Relaxed surfaces of LaMg6Ge2 (P4/mmm)

Miller indices refer to the conventional cell with roughly a = 4.4 Å, c = 10.6 Å. A slab's termination, or an adsorbate's site, needn't be the most stable one. Unless it was free, the lattice is the bulk crystal's, which may come from another functional.

A (112) slab (6 Ge, 3 La and 18 Mg atoms), relaxed in RPBE:
27
Lattice="6.2782 0 0 0 12.4088 0 0 0 22.3549" pbc="T T F"
Ge 0 6.504 7.784
Mg 3.139 1.49 8.306
Mg 1.573 4.296 8.253
Mg 4.705 4.296 8.253
Mg 0 1.478 8.415
La 3.139 7.529 8.603
Mg 1.593 11.064 8.575
Mg 4.685 11.064 8.575
Ge 0 8.717 9.022
Ge 3.139 4.934 10.541
Mg 1.544 2.665 11.032
Mg 4.734 2.665 11.032
La 0 6.056 11.177
Mg 0 12.26 11.177
Mg 3.139 12.26 11.177
Mg 1.544 9.447 11.323
Mg 4.734 9.447 11.323
Ge 3.139 7.178 11.814
Ge 0 3.395 13.333
Mg 1.593 1.048 13.78
Mg 4.685 1.048 13.78
La 3.139 4.583 13.752
Mg 0 10.634 13.939
Mg 3.139 10.622 14.049
Mg 1.573 7.816 14.102
Mg 4.705 7.816 14.102
Ge 0 5.608 14.571

A (112) slab with Cl added as an adsorbate (1 Cl, 6 Ge, 3 La and 18 Mg atoms), relaxed in RPBE with the first 15 atoms held:
28
Lattice="6.2782 0 0 0 12.4088 0 0 0 22.3549" pbc="T T F"
Ge 0 6.504 6.534
Mg 1.573 4.296 7.003
Mg 4.705 4.296 7.003
Mg 3.139 1.49 7.056
Mg 0 1.478 7.165
Mg 1.593 11.064 7.325
Mg 4.685 11.064 7.325
La 3.139 7.529 7.353
Ge 0 8.717 7.772
Ge 3.139 4.934 9.291
Mg 1.544 2.665 9.782
Mg 4.734 2.665 9.782
La 0 6.056 9.927
Mg 0 12.26 9.927
Mg 3.139 12.26 9.927
Mg 1.542 9.448 10.061
Mg 4.736 9.448 10.061
Ge 3.139 7.189 10.538
Ge 0 3.41 12.004
La 3.139 4.538 12.545
Mg 1.561 1.058 12.574
Mg 4.717 1.058 12.574
Mg 0 10.638 12.701
Mg 3.139 10.597 12.722
Mg 1.576 7.803 12.835
Mg 4.702 7.803 12.835
Ge 0 5.598 13.294
Cl 3.139 2.134 14.317

A (112) slab with Cl added as an adsorbate (1 Cl, 6 Ge, 3 La and 18 Mg atoms), relaxed in RPBE with the first 15 atoms held:
28
Lattice="6.2782 0 0 0 12.4088 0 0 0 22.3549" pbc="T T F"
Ge 0 6.504 6.534
Mg 1.573 4.296 7.003
Mg 4.705 4.296 7.003
Mg 3.139 1.49 7.056
Mg 0 1.478 7.165
Mg 1.593 11.064 7.325
Mg 4.685 11.064 7.325
La 3.139 7.529 7.353
Ge 0 8.717 7.772
Ge 3.139 4.934 9.291
Mg 1.544 2.665 9.782
Mg 4.734 2.665 9.782
La 0 6.056 9.927
Mg 0 12.26 9.927
Mg 3.139 12.26 9.927
Mg 1.552 9.458 10.058
Mg 4.726 9.458 10.058
Ge 3.139 7.198 10.548
Ge 0 3.303 12.034
Mg 1.599 1.038 12.533
Mg 4.679 1.038 12.533
La 3.139 4.641 12.581
Mg 0 10.646 12.701
Mg 3.139 10.698 12.741
Mg 1.529 7.827 12.824
Mg 4.749 7.827 12.824
Ge 0 5.528 13.152
Cl 3.139 6.989 14.565
